Relaxed structures from a DFT study of interstitial Cr in B4C (Cm)

They can include metastable forms and reference structures, such as a clean host or a free molecule. Learned potentials proposed many of the starting structures, and made any amorphous part.

A periodic cell (B252C63Cr, charge +1, net moment 1 μB), relaxed in r2SCAN:
316
Lattice="1.4589 0 13.2618 -10.6971 -8.391 -4.4211 10.6971 -8.391 4.4211" pbc="T T T"
B -8.318 -9.297 -3.074
B -8.318 -7.496 -3.077
B -5.376 -9.765 -2.143
B -5.377 -7.024 -2.137
B -4.502 -11.188 -1.627
B -8.883 -8.395 -1.631
B -4.503 -5.6 -1.627
B -6.299 -11.188 -1.519
B -6.3 -5.599 -1.515
C -5.247 -8.394 -1.311
B -2.209 -5.608 -0.861
B -2.216 -11.185 -0.846
B -6.592 -8.395 -0.839
C -3.553 -11.179 -0.337
C -7.934 -8.395 -0.343
C -3.546 -5.598 -0.347
C -2.636 -2.79 -0.063
C -2.643 -13.979 -0.031
B -0.008 -11.188 0.002
B -4.375 -8.383 0.01
C -2.64 -8.386 -0.016
B 0.869 -15.348 0.524
B 0.865 -12.624 0.525
B -3.502 -12.542 0.52
B -7.883 -9.751 0.522
B -3.503 -9.82 0.53
B 0.869 -9.752 0.524
B -7.883 -7.034 0.52
B 0.873 -7.028 0.523
B -3.502 -6.947 0.536
B -3.516 -4.226 0.476
B 0.868 -4.154 0.522
B 0.874 -1.439 0.521
B -1.996 -14.882 1.337
B -1.995 -13.081 1.341
B 2.379 -12.092 1.341
B -6.37 -10.281 1.342
B 2.379 -10.29 1.34
B -1.995 -9.285 1.349
B -6.373 -6.493 1.346
B 2.38 -6.486 1.34
B 2.377 -4.685 1.345
B -1.998 -3.687 1.308
B -1.991 -1.868 1.295
B -0.575 -15.873 1.426
B -0.574 -12.095 1.434
B -0.576 -10.277 1.434
B -4.947 -9.29 1.437
B -4.947 -7.47 1.443
B -1.995 -7.484 1.353
B -0.572 -6.502 1.432
B -0.578 -4.685 1.427
B -0.567 -0.902 1.419
B -3.443 -4.215 2.205
B 0.94 -15.362 2.27
B -3.43 -12.556 2.268
B 0.943 -12.612 2.271
B 5.319 -12.57 2.265
B -7.807 -9.764 2.272
B -3.433 -9.804 2.279
B 0.945 -9.767 2.27
B 5.316 -9.802 2.259
B -7.815 -7.018 2.268
B -3.431 -6.951 2.289
B 0.947 -7.015 2.269
B 5.319 -6.961 2.26
B 0.933 -4.17 2.274
B 5.32 -4.218 2.272
B 0.933 -1.425 2.273
B -2.557 -2.755 2.71
B -2.557 -13.982 2.785
B 1.82 -11.19 2.786
B -2.556 -8.382 2.797
B 6.193 -8.379 2.771
B 1.818 -5.589 2.79
B 0.022 -11.19 2.904
B -4.355 -8.377 2.911
B 4.395 -8.383 2.891
B 0.023 -5.599 2.9
C 1.068 -13.988 3.092
C -3.3 -11.184 3.098
C 5.444 -11.183 3.06
C -7.678 -8.391 3.099
C 1.079 -8.388 3.09
C -3.324 -5.561 3.121
C 5.45 -5.592 3.093
C 1.035 -2.796 3.114
B 8.493 -8.361 3.538
B -0.273 -13.987 3.57
B -4.643 -11.183 3.573
B 4.105 -11.191 3.554
B -9.021 -8.389 3.57
B -0.263 -8.416 3.561
B 4.107 -5.588 3.57
B -0.317 -2.846 3.566
B -4.666 -5.394 3.708
C 7.154 -8.362 4.042
C -1.612 -13.992 4.078
C -5.981 -11.187 4.078
C 2.771 -11.19 4.074
C -1.596 -8.411 4.081
C -6.044 -5.617 4.088
C 2.768 -5.589 4.076
C -1.664 -2.817 4.09
B 1.935 -13.992 4.413
C 3.669 -13.99 4.391
B -2.433 -11.193 4.419
C -0.699 -11.195 4.397
B 6.327 -11.174 4.355
B -6.807 -8.394 4.42
C -5.074 -8.388 4.399
B 1.944 -8.389 4.412
C 3.671 -8.38 4.38
B -2.395 -5.65 4.444
C -0.683 -5.615 4.408
B 6.32 -5.586 4.413
Cr -3.642 -3.694 4.4
B 1.935 -2.796 4.422
C 3.673 -2.794 4.391
B -1.563 -12.631 4.942
B 2.806 -12.553 4.935
B -5.933 -9.829 4.941
B -1.556 -9.766 4.947
B 2.815 -9.827 4.932
B 7.213 -9.728 4.873
B -5.941 -6.957 4.945
B 7.193 -7.019 4.933
B 2.816 -6.95 4.936
B 2.823 -4.229 4.939
B -1.53 -7.079 4.96
B -1.503 -4.209 4.996
B 4.313 -13.086 5.748
B 5.748 -10.228 5.734
B 4.321 -9.271 5.729
B -0.055 -15.892 5.754
B 1.366 -14.901 5.844
B 1.364 -13.085 5.843
B -0.053 -12.098 5.762
B 5.732 -12.087 5.77
B -0.047 -10.297 5.766
B -4.426 -9.299 5.764
B 1.376 -9.302 5.846
B -4.426 -7.503 5.767
B 1.385 -7.49 5.848
B 4.326 -7.48 5.752
B -0.026 -6.517 5.774
B 5.749 -6.494 5.843
B -0.004 -4.714 5.79
B 5.75 -4.678 5.846
B 4.331 -3.69 5.758
B -0.05 -0.91 5.761
B -3.005 -12.102 5.85
B -3.003 -10.285 5.854
B -7.376 -9.307 5.85
B -7.379 -7.493 5.858
B -2.965 -6.572 5.873
B 1.392 -3.707 5.858
B 1.374 -1.892 5.855
B -2.917 -4.804 6.001
B 7.274 -9.718 6.614
B -1.49 -12.621 6.69
B 2.877 -12.566 6.682
B -5.863 -9.822 6.692
B -1.484 -9.782 6.697
B 2.896 -9.813 6.68
B -1.451 -7.057 6.713
B -5.865 -6.984 6.696
B 2.894 -6.967 6.686
B 7.26 -7.005 6.684
B -1.419 -4.202 6.738
B 2.902 -4.217 6.689
B 3.75 -13.986 7.209
B -0.617 -11.2 7.211
B 6.207 -11.053 7.157
B -4.987 -8.402 7.213
B 3.77 -8.386 7.197
B -0.562 -5.625 7.233
B 3.77 -2.794 7.208
B 1.957 -13.988 7.312
B -2.412 -11.198 7.323
B -6.784 -8.403 7.324
B 1.975 -8.395 7.319
B 10.715 -8.394 7.317
B 6.342 -5.587 7.319
B 1.975 -2.799 7.324
B -2.359 -5.646 7.385
C -1.359 -13.996 7.513
C -5.731 -11.192 7.521
C 2.98 -11.188 7.5
C -1.344 -8.417 7.534
C 7.379 -8.39 7.498
C 3.033 -5.591 7.509
C -1.36 -2.813 7.524
C -5.75 -5.635 7.553
B 1.642 -11.193 7.978
B -2.692 -8.418 8.006
B 6.038 -8.361 7.99
B 1.702 -5.603 8.009
C 0.319 -11.194 8.509
C -4.034 -8.397 8.501
C 4.702 -8.359 8.501
C 0.367 -5.61 8.521
C 5.486 -10.999 8.576
B -0.489 -13.99 8.836
C 1.244 -13.989 8.808
B -4.863 -11.188 8.841
C -3.13 -11.19 8.818
B 3.854 -11.181 8.818
B -9.234 -8.392 8.832
C -7.504 -8.397 8.816
C 1.255 -8.401 8.82
B 8.251 -8.399 8.827
C 9.991 -8.401 8.806
C -3.115 -5.617 8.838
B 3.89 -5.585 8.839
C 5.622 -5.588 8.814
B -0.481 -2.801 8.842
C 1.251 -2.801 8.812
B -0.477 -8.405 8.852
B -4.857 -5.613 8.851
B 4.727 -9.726 9.337
B 0.386 -15.425 9.358
B -3.99 -12.623 9.365
B 0.385 -12.555 9.362
B 4.829 -12.648 9.356
B -3.988 -9.755 9.368
B 0.389 -9.837 9.374
B 9.141 -9.819 9.363
B -3.985 -7.046 9.376
B 0.397 -6.97 9.374
B 4.756 -7.011 9.364
B 9.128 -6.963 9.357
B -3.983 -4.171 9.37
B 0.395 -4.239 9.365
B 4.763 -4.153 9.364
B 0.39 -1.362 9.358
B 6.296 -10.365 10.149
B 1.898 -14.892 10.181
B 1.903 -13.093 10.172
B -2.48 -12.089 10.186
B -2.479 -10.289 10.19
B 1.9 -9.301 10.194
B 1.903 -7.5 10.189
B -2.477 -6.508 10.2
B 6.269 -6.493 10.182
B -2.476 -4.704 10.192
B 6.271 -4.694 10.183
B 1.901 -3.697 10.181
B 1.9 -1.899 10.178
B -1.058 -14.896 10.268
B -1.057 -13.079 10.271
B 3.337 -12.11 10.257
B -5.434 -10.279 10.275
B 3.323 -10.284 10.267
B -1.053 -9.305 10.283
B 7.687 -9.311 10.269
B -1.051 -7.491 10.281
B 7.686 -7.491 10.266
B -5.432 -6.513 10.28
B 3.317 -6.499 10.274
B 3.319 -4.683 10.273
B -1.051 -3.712 10.27
B -1.055 -1.889 10.267
B 6.289 -12.255 10.517
B 0.46 -15.408 11.107
B 0.465 -12.564 11.108
B 0.462 -9.819 11.122
B 4.876 -9.778 11.086
B 9.207 -9.826 11.11
B 0.467 -6.976 11.119
B 4.834 -7.017 11.11
B 9.207 -6.977 11.106
B 0.467 -4.223 11.109
B 4.836 -4.172 11.114
B 0.466 -1.375 11.105
B 4.779 -12.631 11.19
B 1.333 -13.986 11.625
B 1.341 -8.397 11.637
B 10.081 -8.4 11.626
B 5.71 -5.594 11.629
B 1.34 -2.798 11.624
B -0.462 -13.983 11.739
B 5.668 -11.204 11.708
B 8.283 -8.397 11.737
B 3.913 -5.594 11.745
B -0.45 -2.8 11.726
B 3.895 -11.186 11.754
B -0.458 -8.394 11.754
C 0.587 -11.194 11.941
C 4.971 -8.407 11.917
C 0.595 -5.596 11.936
B 3.605 -14.012 12.445
B 3.629 -8.394 12.407
B 7.996 -5.59 12.413
B 3.622 -2.797 12.414
B 8.001 -11.178 12.451
C 2.264 -13.985 12.926
C 2.293 -8.39 12.925
C 11.031 -8.395 12.914
C 6.657 -5.589 12.917
C 2.282 -2.797 12.918
C 6.659 -11.183 12.95
C 3.178 -11.184 13.237
B 5.828 -8.387 13.25
C 7.562 -8.387 13.225
C 3.188 -5.589 13.237
B 1.457 -5.594 13.26
B 6.705 -9.812 13.788
B 6.703 -6.949 13.773
B 8.217 -9.284 14.595
B 8.213 -7.485 14.589
B 5.263 -13.086 14.692
B 5.257 -9.292 14.685
B 5.259 -7.475 14.682
B 5.263 -3.703 14.694
C 11.3 -8.394 16.351

A periodic cell (B252C63Cr, charge +3, net moment 3 μB), relaxed in r2SCAN with forces of up to 0.18 eV/Å left:
316
Lattice="1.4589 0 13.2618 -10.6971 -8.391 -4.4211 10.6971 -8.391 4.4211" pbc="T T T"
B -8.283 -9.281 -3.081
B -8.307 -7.482 -3.083
B -5.36 -9.765 -2.15
B -5.376 -7.018 -2.151
B -4.482 -11.189 -1.634
B -8.851 -8.361 -1.617
B -4.508 -5.596 -1.635
B -6.267 -11.189 -1.519
B -6.301 -5.594 -1.517
C -5.231 -8.393 -1.326
B -6.568 -8.37 -0.853
B -2.224 -5.619 -0.872
B -2.209 -11.189 -0.844
C -3.548 -11.189 -0.336
C -7.908 -8.38 -0.335
C -3.558 -5.605 -0.345
C -2.695 -2.798 -0.053
C -2.644 -13.982 -0.021
B -0.004 -11.189 -0.002
B -4.375 -8.396 0.001
C -2.644 -8.396 -0.022
B 0.882 -15.336 0.521
B 0.87 -12.623 0.525
B -3.504 -12.546 0.528
B -3.504 -9.832 0.528
B 0.87 -9.756 0.524
B -7.849 -9.724 0.525
B -7.874 -7.018 0.528
B -3.506 -6.964 0.523
B 0.883 -7.044 0.518
B -3.549 -4.265 0.518
B 0.906 -4.17 0.515
B 0.904 -1.428 0.518
B -1.999 -14.88 1.346
B -1.995 -13.082 1.348
B 2.38 -12.089 1.344
B -6.363 -10.279 1.35
B 2.38 -10.289 1.344
B -1.995 -9.296 1.347
B -1.999 -7.498 1.345
B -6.37 -6.491 1.349
B 2.39 -6.507 1.336
B 2.415 -4.708 1.335
B -2.095 -3.719 1.305
B -2.094 -1.875 1.306
B -0.568 -15.855 1.436
B -0.574 -12.097 1.433
B -0.574 -10.281 1.433
B -4.944 -9.298 1.439
B -4.951 -7.484 1.434
B -0.568 -6.525 1.432
B -0.546 -4.751 1.431
B -0.548 -0.847 1.432
B 0.953 -15.338 2.277
B -3.432 -12.561 2.279
B 0.943 -12.607 2.272
B 5.317 -12.563 2.271
B -7.804 -9.752 2.282
B -3.432 -9.816 2.279
B 0.943 -9.771 2.272
B 5.318 -9.813 2.271
B -7.81 -7.013 2.275
B -3.435 -6.975 2.271
B 0.953 -7.042 2.274
B 5.321 -6.968 2.27
B -3.475 -4.232 2.289
B 1.03 -4.215 2.296
B 5.337 -4.221 2.271
Cr -0.538 -2.8 2.303
B 1.028 -1.384 2.304
B -2.556 -13.984 2.795
B 1.815 -11.189 2.792
B -2.556 -8.394 2.794
B 6.188 -8.39 2.786
B 1.847 -5.628 2.801
B 0.019 -11.189 2.905
B -4.354 -8.393 2.907
B 4.396 -8.393 2.904
B 0.04 -5.632 2.919
B -2.604 -2.797 2.851
C 1.074 -13.979 3.101
C -3.308 -11.188 3.106
C 5.435 -11.188 3.098
C -7.686 -8.39 3.099
C 1.074 -8.399 3.1
C -3.316 -5.6 3.099
C 5.466 -5.593 3.096
C 1.134 -2.806 3.183
B 8.474 -8.367 3.55
B -0.269 -13.954 3.582
B -4.65 -11.189 3.586
B 4.087 -11.188 3.564
B -9.021 -8.367 3.602
B -0.268 -8.424 3.58
B -4.66 -5.616 3.588
B 4.128 -5.613 3.568
C -1.608 -13.982 4.083
C -5.998 -11.189 4.079
C 2.758 -11.188 4.085
C -1.608 -8.396 4.082
C 7.139 -8.381 4.077
C -5.995 -5.595 4.087
C 2.787 -5.604 4.085
C -1.518 -2.796 4.115
B 1.943 -13.98 4.422
C 3.676 -13.981 4.398
B -2.434 -11.189 4.423
C -0.701 -11.188 4.398
B 6.296 -11.188 4.412
B -6.81 -8.395 4.424
C -5.078 -8.394 4.396
B 1.943 -8.397 4.421
C 3.676 -8.395 4.398
B -2.447 -5.608 4.413
C -0.708 -5.62 4.386
B 6.322 -5.591 4.423
B 0.079 -2.843 4.444
B 2.063 -2.795 4.419
C 3.743 -2.797 4.409
B -1.561 -12.621 4.949
B 2.81 -12.545 4.948
B -5.939 -9.83 4.947
B -1.561 -9.756 4.948
B 2.809 -9.832 4.948
B 7.148 -9.721 4.939
B -5.94 -6.958 4.947
B -1.562 -7.042 4.941
B 2.824 -6.966 4.948
B 7.191 -7.023 4.945
B 2.847 -4.259 4.945
B -1.586 -4.178 4.944
B -0.087 -4.695 5.715
B -0.08 -0.891 5.729
B -0.043 -15.871 5.76
B 4.312 -13.085 5.769
B -0.051 -12.088 5.767
B -0.052 -10.288 5.767
B -4.426 -9.296 5.763
B 4.312 -9.292 5.768
B -4.427 -7.495 5.763
B 4.328 -7.494 5.77
B -0.041 -6.502 5.754
B 1.375 -3.687 5.817
B 4.334 -3.706 5.771
B 1.373 -1.896 5.821
B 1.376 -14.891 5.852
B 1.368 -13.076 5.856
B -3.004 -12.096 5.855
B 5.724 -12.096 5.863
B -3.004 -10.281 5.855
B 5.723 -10.28 5.863
B -7.381 -9.302 5.857
B 1.368 -9.3 5.855
B -7.382 -7.485 5.856
B 1.377 -7.484 5.85
B -3.006 -6.506 5.85
B 5.747 -6.502 5.855
B -3.02 -4.689 5.855
B 5.753 -4.688 5.861
B -1.487 -12.611 6.696
B 2.882 -12.561 6.699
B -5.862 -9.814 6.695
B -1.487 -9.765 6.695
B 2.882 -9.815 6.698
B 7.222 -9.753 6.711
B -5.861 -6.968 6.693
B -1.476 -7.015 6.692
B 2.887 -6.972 6.695
B 7.262 -7.012 6.693
B -1.503 -4.174 6.697
B 2.892 -4.234 6.703
B 3.758 -13.984 7.216
B -0.612 -11.188 7.214
B -4.984 -8.393 7.211
B 3.759 -8.393 7.215
B -0.603 -5.585 7.21
B 3.749 -2.798 7.221
B 1.963 -13.986 7.327
B -2.407 -11.188 7.325
B 6.305 -11.189 7.343
B -6.778 -8.389 7.321
B 1.963 -8.391 7.326
B 10.737 -8.359 7.346
B -2.409 -5.594 7.324
B 6.344 -5.594 7.329
B 1.95 -2.796 7.327
C -1.356 -13.99 7.518
C -5.725 -11.188 7.522
C 3.012 -11.188 7.522
C -1.355 -8.383 7.516
C 7.382 -8.387 7.522
C -5.732 -5.596 7.518
C 3.011 -5.595 7.519
C -1.359 -2.797 7.507
B 1.669 -11.188 8.001
B -2.697 -8.399 7.999
B 6.038 -8.37 8.01
B 1.677 -5.618 8.023
C 0.332 -11.189 8.507
C -4.037 -8.393 8.502
C 4.702 -8.391 8.507
C 0.332 -5.59 8.5
B -0.489 -13.986 8.842
C 1.243 -13.986 8.819
B -4.855 -11.189 8.843
C -3.124 -11.188 8.815
B 3.874 -11.188 8.846
C 5.604 -11.189 8.827
B -9.226 -8.382 8.831
C -7.492 -8.383 8.815
B -0.489 -8.39 8.841
C 1.243 -8.39 8.817
B 8.251 -8.379 8.837
C 9.991 -8.37 8.813
B -4.864 -5.594 8.838
C -3.129 -5.594 8.815
B 3.887 -5.591 8.844
C 5.619 -5.592 8.816
B -0.495 -2.797 8.84
C 1.234 -2.797 8.816
B 0.382 -15.42 9.368
B -3.979 -12.625 9.364
B 4.75 -12.627 9.37
B 0.384 -12.549 9.368
B -3.98 -9.753 9.364
B 0.384 -9.828 9.367
B 4.751 -9.75 9.37
B 9.12 -9.804 9.366
B -3.989 -7.032 9.362
B 0.382 -6.956 9.366
B 4.757 -7.028 9.367
B 9.136 -6.945 9.364
B -3.992 -4.157 9.364
B 0.381 -4.234 9.365
B 4.759 -4.157 9.367
B 0.38 -1.36 9.366
B 1.894 -14.888 10.187
B 1.892 -13.087 10.188
B -2.47 -12.089 10.181
B 6.26 -12.089 10.187
B -2.471 -10.288 10.18
B 6.261 -10.288 10.188
B 1.893 -9.289 10.186
B 1.894 -7.489 10.185
B -2.481 -6.494 10.182
B 6.269 -6.491 10.183
B -2.485 -4.694 10.184
B 6.271 -4.69 10.184
B 1.892 -3.698 10.186
B 1.892 -1.896 10.186
B -1.06 -14.896 10.277
B -1.057 -13.079 10.275
B 3.311 -12.098 10.279
B -5.415 -10.281 10.278
B 3.311 -10.279 10.279
B -1.057 -9.298 10.274
B 7.681 -9.298 10.275
B -1.061 -7.481 10.276
B 7.69 -7.48 10.273
B -5.429 -6.5 10.272
B 3.316 -6.502 10.276
B 3.316 -4.684 10.277
B -1.064 -3.708 10.272
B -1.065 -1.887 10.272
B 0.457 -15.406 11.117
B 0.458 -12.563 11.116
B 4.829 -12.611 11.118
B 0.458 -9.813 11.115
B 4.83 -9.765 11.117
B 9.198 -9.809 11.119
B 0.456 -6.97 11.115
B 4.836 -7.018 11.113
B 9.217 -6.967 11.115
B 0.455 -4.22 11.115
B 4.835 -4.172 11.116
B 0.454 -1.374 11.115
B 1.332 -13.986 11.634
B 5.706 -11.188 11.634
B 1.332 -8.391 11.633
B 10.092 -8.396 11.633
B 5.712 -5.594 11.632
B 1.328 -2.797 11.634
B -0.464 -13.984 11.749
B 3.908 -11.189 11.749
B -0.464 -8.393 11.747
B 8.287 -8.391 11.746
B 3.919 -5.598 11.74
B -0.474 -2.798 11.734
C 0.59 -11.188 11.938
C 4.966 -8.39 11.939
C 0.589 -5.59 11.945
B 3.621 -13.974 12.409
B 7.993 -11.186 12.419
B 3.622 -8.405 12.408
B 7.999 -5.587 12.421
B 3.629 -2.797 12.401
C 2.284 -13.984 12.923
C 6.657 -11.189 12.922
C 2.284 -8.395 12.921
C 11.028 -8.394 12.923
C 6.659 -5.594 12.922
C 2.287 -2.798 12.928
C 3.189 -11.189 13.239
C 7.567 -8.392 13.237
B 1.471 -5.607 13.249
C 3.205 -5.605 13.233
B 5.834 -8.393 13.259
B 6.705 -9.829 13.785
B 6.707 -6.954 13.783
B 8.212 -9.291 14.605
B 8.215 -7.491 14.604
B 5.26 -13.076 14.694
B 5.261 -9.302 14.694
B 5.268 -7.488 14.693
B 5.282 -3.707 14.698
C 11.286 -8.396 16.367

A periodic cell (B96C24Cr), relaxed in r2SCAN with forces of up to 0.29 eV/Å left:
121
Lattice="-4.8622 0 8.8409 -8.7521 -5.594 -0.0004 8.7521 -5.594 0.0004" pbc="T T T"
B 0.857 -9.721 0.503
B 0.859 -7.06 0.505
B 5.261 -6.957 0.519
B -3.453 -6.934 0.488
B 5.3 -4.256 0.489
B -3.488 -4.231 0.518
B 0.861 -4.201 0.499
B 0.861 -1.391 0.498
B -1.994 -9.288 1.333
B -1.994 -7.494 1.33
B -6.356 -6.294 1.319
B 2.397 -4.895 1.315
B -1.979 -3.701 1.338
B -1.98 -1.895 1.337
B -0.577 -10.245 1.424
B 3.825 -7.5 1.437
B -4.887 -7.169 1.416
B 2.369 -6.589 1.36
B -0.577 -6.533 1.425
B -0.568 -4.711 1.425
B -6.383 -4.601 1.357
B 3.864 -4.015 1.412
B -4.927 -3.686 1.438
Cr 2.415 -2.794 1.383
B -0.569 -0.881 1.425
B 0.91 -9.725 2.276
B 0.911 -7.056 2.276
B 5.339 -6.968 2.271
B -7.808 -6.947 2.272
B -3.388 -6.931 2.251
B 5.365 -4.254 2.252
B -3.411 -4.219 2.27
B 0.945 -4.238 2.273
B -4.416 -8.391 2.838
B -2.596 -8.39 2.771
B 1.786 -5.665 2.808
B -6.967 -5.522 2.808
B -2.535 -2.796 2.788
B -8.747 -5.556 2.905
B 0.005 -5.632 2.906
B -4.327 -2.797 2.91
C 1.054 -8.39 3.136
C -3.274 -5.584 3.101
C 5.477 -5.602 3.101
C 1.108 -2.796 3.061
B -4.635 -5.59 3.537
B 4.117 -5.598 3.541
B -0.254 -2.798 3.506
B -0.301 -8.39 3.575
C -1.648 -8.391 4.062
C -5.975 -5.577 4.06
C 2.776 -5.609 4.061
C -1.569 -2.796 4.074
C -5.083 -8.389 4.369
B -11.174 -5.598 4.421
C -9.454 -5.572 4.388
B -2.423 -5.592 4.424
C -0.702 -5.613 4.388
B -6.793 -2.797 4.426
C -5.058 -2.796 4.398
B 1.943 -2.798 4.42
B -1.565 -9.741 4.936
B -1.56 -7.04 4.935
B 2.839 -6.96 4.947
B -5.937 -6.946 4.92
B -5.91 -4.227 4.945
B -1.545 -4.162 4.94
B 2.818 -4.241 4.921
B -1.54 -1.431 4.939
B -4.429 -9.293 5.743
B -4.428 -7.492 5.739
B -8.8 -6.476 5.749
B -0.047 -4.716 5.747
B -3.001 -10.278 5.839
B -7.387 -7.474 5.831
B -3 -6.505 5.841
B -0.045 -6.514 5.755
B -8.798 -4.677 5.752
B -2.989 -4.685 5.849
B -4.402 -3.697 5.773
B 1.365 -3.713 5.833
B -4.402 -1.9 5.77
B -2.989 -0.909 5.849
B 1.391 -7.486 5.852
B -7.361 -3.702 5.853
B -1.486 -9.758 6.684
B -5.868 -6.97 6.667
B -1.485 -7.025 6.684
B 2.911 -6.969 6.695
B -5.841 -4.218 6.694
B -1.472 -4.168 6.683
B 2.887 -4.218 6.668
B -1.469 -1.427 6.682
B -5.002 -8.39 7.183
B -9.362 -5.583 7.195
B -0.609 -5.604 7.196
B -4.954 -2.796 7.227
B -6.802 -8.391 7.3
B -11.16 -5.584 7.307
B -2.408 -5.605 7.308
B -6.761 -2.797 7.326
C -1.354 -8.392 7.523
C -5.724 -5.607 7.5
C 3.028 -5.581 7.5
C -1.319 -2.797 7.452
B -2.707 -8.391 7.967
B -7.069 -5.573 7.959
B 1.683 -5.615 7.958
B -2.543 -2.792 8.255
C -4.053 -8.39 8.463
C -8.398 -5.567 8.473
C 0.354 -5.62 8.473
C -4.007 -2.796 8.526
B -4.882 -11.15 8.829
C -7.528 -8.39 8.802
C -3.165 -5.656 8.781
B -4.88 -5.631 8.829
C -11.917 -5.531 8.782
B -9.225 -2.798 8.836
C -7.494 -2.795 8.812
B -0.555 -2.798 8.836

A periodic cell (B96C24Cr, charge -2), relaxed in r2SCAN with forces of up to 0.19 eV/Å left:
121
Lattice="-4.8622 0 8.8409 -8.7521 -5.594 -0.0004 8.7521 -5.594 0.0004" pbc="T T T"
B 5.355 -4.248 0.448
B 0.879 -7.018 0.514
B -3.52 -6.941 0.486
B 5.223 -6.939 0.512
B -3.49 -4.213 0.509
B 0.889 -4.173 0.508
B 0.897 -1.467 0.519
B 0.914 -9.787 0.555
B -1.942 -7.565 1.268
B -6.327 -6.537 1.329
B 2.378 -6.521 1.341
B -6.302 -4.742 1.327
B 2.421 -4.722 1.324
B -1.985 -3.685 1.327
B -1.99 -1.886 1.328
B -4.921 -7.499 1.412
B 3.805 -7.5 1.437
B -0.577 -6.487 1.408
B -0.559 -4.682 1.417
B -4.92 -3.717 1.426
B 3.886 -3.732 1.405
B -0.518 -0.951 1.453
B -0.435 -10.353 1.598
B -1.643 -9.228 1.886
B -3.385 -6.98 2.238
B -3.352 -9.791 2.28
B 0.923 -7.061 2.262
B 5.321 -6.967 2.266
B -7.655 -4.213 2.287
B -3.408 -4.219 2.258
B 0.967 -4.199 2.251
B 0.995 -1.468 2.262
B -6.848 -5.633 2.775
B 1.818 -5.625 2.773
B -2.547 -2.791 2.778
B -4.368 -8.39 2.88
B -2.616 -8.364 2.945
B -8.634 -5.656 2.936
B 0.021 -5.615 2.891
B -4.354 -2.803 2.9
C 0.956 -8.445 3.074
C -3.26 -5.6 3.061
C 5.459 -5.597 3.1
C 1.106 -2.833 3.065
B -0.581 -8.637 3.196
B -4.602 -5.614 3.534
B -0.239 -2.81 3.547
B 4.115 -5.58 3.565
C -5.926 -5.587 4.068
C 2.769 -5.602 4.061
C -1.581 -2.792 4.059
C -1.657 -8.339 4.195
C -5.071 -8.383 4.359
B 1.831 -8.388 4.395
B -11.168 -5.595 4.411
C -9.423 -5.592 4.395
B -2.429 -5.592 4.411
C -0.703 -5.598 4.391
C -5.115 -2.794 4.375
B 1.96 -2.806 4.378
B -5.91 -6.955 4.895
B 2.791 -6.965 4.931
B -5.954 -4.215 4.92
B -1.563 -4.155 4.931
B 2.813 -4.244 4.926
B -1.545 -1.434 4.931
B -1.569 -9.728 4.952
B -1.548 -7.017 4.972
B -4.423 -9.294 5.729
B -4.419 -7.49 5.742
B -8.798 -6.485 5.75
B -4.449 -3.684 5.748
B -3.001 -10.293 5.839
B -7.374 -7.457 5.762
B 1.347 -7.474 5.847
B -3.008 -6.484 5.844
B -0.057 -6.48 5.772
B -8.808 -4.689 5.759
B -3.02 -4.672 5.83
B -0.057 -4.689 5.75
B -7.397 -3.701 5.841
B 1.365 -3.694 5.786
B -4.45 -1.891 5.756
B -3 -0.913 5.836
B -5.858 -6.947 6.623
B 2.895 -4.25 6.646
B -1.495 -9.767 6.689
B -1.506 -6.998 6.696
B 2.855 -6.949 6.7
B -5.88 -4.208 6.674
B -1.503 -4.164 6.676
B -1.48 -1.425 6.677
B -5.002 -8.383 7.175
B -6.903 -8.284 7.2
B -9.361 -5.59 7.198
B -0.631 -5.591 7.204
B -5.007 -2.79 7.197
B -11.15 -5.61 7.303
B -2.42 -5.581 7.301
B -6.8 -2.784 7.308
C -1.387 -8.388 7.524
C -5.749 -5.591 7.492
C 2.972 -5.594 7.535
C -1.392 -2.791 7.497
B -2.733 -8.391 8.007
B -7.092 -5.616 7.989
B -2.721 -2.801 7.989
B 1.645 -5.319 8.261
C -4.068 -8.394 8.514
C -8.429 -5.561 8.497
C 0.231 -5.632 8.493
C -4.056 -2.814 8.491
C -7.617 -8.206 8.6
Cr -6.094 -9.406 8.815
B -0.491 -8.387 8.837
C -11.853 -5.625 8.793
B -4.867 -5.595 8.818
C -3.127 -5.595 8.795
C -7.508 -2.783 8.802
B -0.513 -2.796 8.817
B -4.815 -0.055 8.813
